Relaxed structures: Pm-3m TiRu(100) on P42/mnm ZnSb2O6(100)

9 cells of TiRu(100) on 2 of ZnSb2O6(100), with [001] along [001]; the film is strained by +1.6% and +1.2% in the plane and −0.3% along its normal. The learned potential PET-MAD placed the film on the substrate, for up to three pairs of terminations. DFT then relaxed up to 6 Å on each side of the interface, with the rest of the substrate held and the rest of the film rigid, and the same atoms of each slab alone.

The interface (96 O, 36 Ru, 32 Sb, 36 Ti and 16 Zn atoms), relaxed in r2SCAN+rVV10:
216
Lattice="0 9.299 0 -9.3351 0 0 0 0 44.8" pbc="T T F"
O -6.393 2.947 7.026
O -1.725 2.947 7.026
O -6.387 6.352 7.027
O -1.719 6.352 7.027
O -6.223 0 7.189
O -1.555 0 7.189
Zn -6.763 4.65 7.865
Zn -2.095 4.65 7.865
Sb -6.948 1.566 8.175
Sb -2.281 1.566 8.175
Sb -6.947 7.731 8.175
Sb -2.28 7.731 8.175
O -8.048 0 8.89
O -3.381 0 8.89
O -8.093 3.003 8.969
O -3.426 3.003 8.969
O -8.093 6.295 8.967
O -3.425 6.295 8.967
O -5.669 1.577 9.64
O -1.002 1.577 9.64
O -5.625 4.65 9.593
O -0.957 4.65 9.593
O -5.67 7.724 9.64
O -1.003 7.724 9.64
Zn -9.304 0.002 10.528
Zn -4.637 0.002 10.528
Sb -4.685 3.098 10.474
Sb -0.017 3.098 10.474
Sb -4.685 6.203 10.473
Sb -0.017 6.203 10.473
O -8.449 4.651 11.346
O -3.781 4.651 11.346
O -8.39 1.612 11.396
O -3.723 1.612 11.396
O -8.39 7.689 11.396
O -3.722 7.689 11.396
O -6.064 3.051 11.908
O -1.397 3.051 11.908
O -6.064 6.248 11.909
O -1.396 6.248 11.909
O -6.107 0.001 11.952
O -1.44 0.001 11.952
Sb -7.001 1.559 12.826
Sb -2.334 1.559 12.826
Zn -7.001 4.65 12.826
Zn -2.334 4.65 12.826
Sb -7.001 7.74 12.826
Sb -2.334 7.74 12.826
O -7.886 0 13.711
O -3.218 0 13.711
O -7.931 3.04 13.756
O -3.264 3.04 13.756
O -7.931 6.259 13.756
O -3.264 6.259 13.756
O -5.598 1.609 14.23
O -0.93 1.609 14.23
O -5.598 7.689 14.23
O -0.93 7.689 14.23
O -5.552 4.65 14.275
O -0.885 4.65 14.275
Zn -4.668 0 15.16
Zn 0 0 15.16
Sb -4.668 3.091 15.16
Sb 0 3.091 15.16
Sb -4.668 6.208 15.16
Sb 0 6.208 15.16
O -8.45 4.65 16.044
O -3.783 4.65 16.044
O -8.405 1.609 16.09
O -3.737 1.609 16.09
O -8.405 7.689 16.09
O -3.737 7.689 16.09
O -6.117 0 16.609
O -1.449 0 16.609
O -6.071 3.04 16.564
O -1.404 3.04 16.564
O -6.071 6.259 16.564
O -1.404 6.259 16.564
Sb -7.001 1.559 17.494
Sb -2.334 1.559 17.494
Zn -7.001 4.65 17.494
Zn -2.334 4.65 17.494
Sb -7.001 7.74 17.494
Sb -2.334 7.74 17.494
O -7.886 0 18.378
O -3.218 0 18.378
O -7.931 3.04 18.424
O -3.264 3.04 18.424
O -7.931 6.259 18.424
O -3.264 6.259 18.424
O -5.598 1.609 18.897
O -0.93 1.609 18.897
O -5.552 4.65 18.943
O -0.885 4.65 18.943
O -5.598 7.689 18.897
O -0.93 7.689 18.897
Zn -4.668 0 19.827
Zn 0 0 19.827
Sb -4.668 3.091 19.827
Sb 0 3.091 19.827
Sb -4.668 6.208 19.827
Sb 0 6.208 19.827
O -3.786 4.649 20.741
O -8.423 1.605 20.803
O -3.745 1.604 20.786
O -8.458 4.648 20.75
O -8.423 7.689 20.81
O -3.755 7.688 20.797
O -6.085 6.249 21.239
O -6.086 0.003 21.319
O -6.054 3.022 21.268
O -1.384 3.056 21.298
O -1.38 6.247 21.286
O -1.404 0.002 21.352
Zn -7.006 4.637 22.137
Sb -6.994 1.557 22.165
Sb -2.347 1.569 22.166
Zn -2.336 4.649 22.172
Sb -6.982 7.731 22.154
Sb -2.344 7.726 22.164
O -7.852 9.284 23.09
O -3.197 9.294 23.086
O -7.9 2.999 23.186
O -3.256 3.015 23.182
O -3.195 6.248 23.2
O -7.877 6.303 23.233
O -5.493 4.613 23.46
O -5.548 7.678 23.563
O -5.675 1.54 23.718
O -0.993 1.634 23.677
O -0.739 4.691 23.682
O -0.989 7.699 23.688
Zn -0.082 9.296 24.23
Zn -4.64 9.236 24.424
Sb -4.745 6.119 24.465
Sb -4.678 3.014 24.564
Sb -9.33 3.073 24.572
Sb -9.29 6.267 24.601
O -3.784 1.438 25.636
O -8.91 0.603 25.966
O -2.156 3.618 26.046
O -7.068 5.129 25.974
O -6.928 8.101 25.992
O -3.899 8.177 25.974
Ti -7.228 0.246 27.113
Ti -3.88 0.462 27.223
Ti -3.695 3.479 27.228
Ti -6.946 6.654 27.151
Ti -6.955 3.802 27.3
Ti -3.916 6.902 27.339
Ti -0.917 3.647 27.397
Ti -0.691 0.572 27.465
Ti -0.741 6.7 27.59
Ru -5.456 2.01 28.732
Ru -5.418 5.108 28.811
Ru -2.35 2.049 28.866
Ru -8.575 2.08 28.861
Ru -8.564 5.166 28.869
Ru -2.317 5.171 28.867
Ru -5.419 8.202 28.882
Ru -8.546 8.27 28.871
Ru -2.299 8.254 28.877
Ti -6.974 0.516 30.343
Ti -3.911 0.499 30.378
Ti -6.97 3.585 30.368
Ti -3.906 3.583 30.368
Ti -0.755 3.592 30.442
Ti -6.97 6.683 30.389
Ti -3.89 6.693 30.419
Ti -0.76 0.513 30.465
Ti -0.765 6.697 30.496
Ru -8.532 2.047 31.882
Ru -5.438 2.045 31.857
Ru -2.329 2.047 31.88
Ru -8.531 5.14 31.883
Ru -5.432 5.139 31.87
Ru -2.329 5.141 31.882
Ru -8.537 8.247 31.882
Ru -5.441 8.249 31.886
Ru -2.33 8.248 31.885
Ti -6.989 0.496 33.449
Ti -3.878 0.496 33.449
Ti -0.766 0.496 33.449
Ti -6.989 3.596 33.449
Ti -3.878 3.596 33.449
Ti -0.766 3.596 33.449
Ti -6.989 6.695 33.449
Ti -3.878 6.695 33.449
Ti -0.766 6.695 33.449
Ru -8.543 2.047 34.899
Ru -5.432 2.047 34.899
Ru -2.32 2.047 34.899
Ru -8.543 5.146 34.899
Ru -5.432 5.146 34.899
Ru -2.32 5.146 34.899
Ru -8.543 8.246 34.899
Ru -5.432 8.246 34.899
Ru -2.32 8.246 34.899
Ti -6.989 0.495 36.55
Ti -3.877 0.495 36.55
Ti -0.765 0.495 36.55
Ti -6.989 3.595 36.55
Ti -3.877 3.595 36.55
Ti -0.765 3.595 36.55
Ti -6.989 6.694 36.55
Ti -3.877 6.694 36.55
Ti -0.765 6.694 36.55
Ru -8.542 2.047 37.757
Ru -5.43 2.047 37.757
Ru -2.319 2.047 37.757
Ru -8.542 5.146 37.757
Ru -5.43 5.146 37.757
Ru -2.319 5.146 37.757
Ru -8.542 8.246 37.757
Ru -5.43 8.246 37.757
Ru -2.319 8.246 37.757

The strained slab of Pm-3m TiRu(100) alone (36 Ru and 36 Ti atoms), relaxed in r2SCAN+rVV10:
72
Lattice="0 9.299 0 -9.3351 0 0 0 0 24" pbc="T T F"
Ti -6.959 0.456 6.873
Ti -3.848 0.456 6.873
Ti -0.736 0.456 6.873
Ti -6.959 3.556 6.873
Ti -3.848 3.556 6.873
Ti -0.736 3.556 6.873
Ti -6.959 6.656 6.873
Ti -3.848 6.656 6.873
Ti -0.736 6.656 6.873
Ru -8.515 2.007 8.22
Ru -5.404 2.007 8.22
Ru -2.292 2.007 8.22
Ru -8.515 5.107 8.22
Ru -5.404 5.107 8.22
Ru -2.292 5.107 8.22
Ru -8.515 8.207 8.22
Ru -5.404 8.207 8.22
Ru -2.292 8.207 8.22
Ti -6.96 0.457 9.834
Ti -3.848 0.457 9.834
Ti -0.737 0.457 9.834
Ti -6.96 3.556 9.834
Ti -3.848 3.556 9.834
Ti -0.737 3.556 9.834
Ti -6.96 6.656 9.834
Ti -3.848 6.656 9.834
Ti -0.737 6.656 9.834
Ru -8.516 2.007 11.287
Ru -5.404 2.007 11.287
Ru -2.293 2.007 11.287
Ru -8.516 5.106 11.287
Ru -5.404 5.106 11.287
Ru -2.293 5.106 11.287
Ru -8.516 8.206 11.287
Ru -5.404 8.206 11.287
Ru -2.293 8.206 11.287
Ti -6.961 0.457 12.853
Ti -3.849 0.457 12.853
Ti -0.738 0.457 12.853
Ti -6.961 3.557 12.853
Ti -3.849 3.557 12.853
Ti -0.738 3.557 12.853
Ti -6.961 6.657 12.853
Ti -3.849 6.657 12.853
Ti -0.738 6.657 12.853
Ru -8.515 2.008 14.303
Ru -5.403 2.008 14.303
Ru -2.291 2.008 14.303
Ru -8.515 5.107 14.303
Ru -5.403 5.107 14.303
Ru -2.291 5.107 14.303
Ru -8.515 8.207 14.303
Ru -5.403 8.207 14.303
Ru -2.291 8.207 14.303
Ti -6.96 0.456 15.954
Ti -3.848 0.456 15.954
Ti -0.737 0.456 15.954
Ti -6.96 3.556 15.954
Ti -3.848 3.556 15.954
Ti -0.737 3.556 15.954
Ti -6.96 6.655 15.954
Ti -3.848 6.655 15.954
Ti -0.737 6.655 15.954
Ru -8.514 2.008 17.161
Ru -5.402 2.008 17.161
Ru -2.29 2.008 17.161
Ru -8.514 5.107 17.161
Ru -5.402 5.107 17.161
Ru -2.29 5.107 17.161
Ru -8.514 8.207 17.161
Ru -5.402 8.207 17.161
Ru -2.29 8.207 17.161
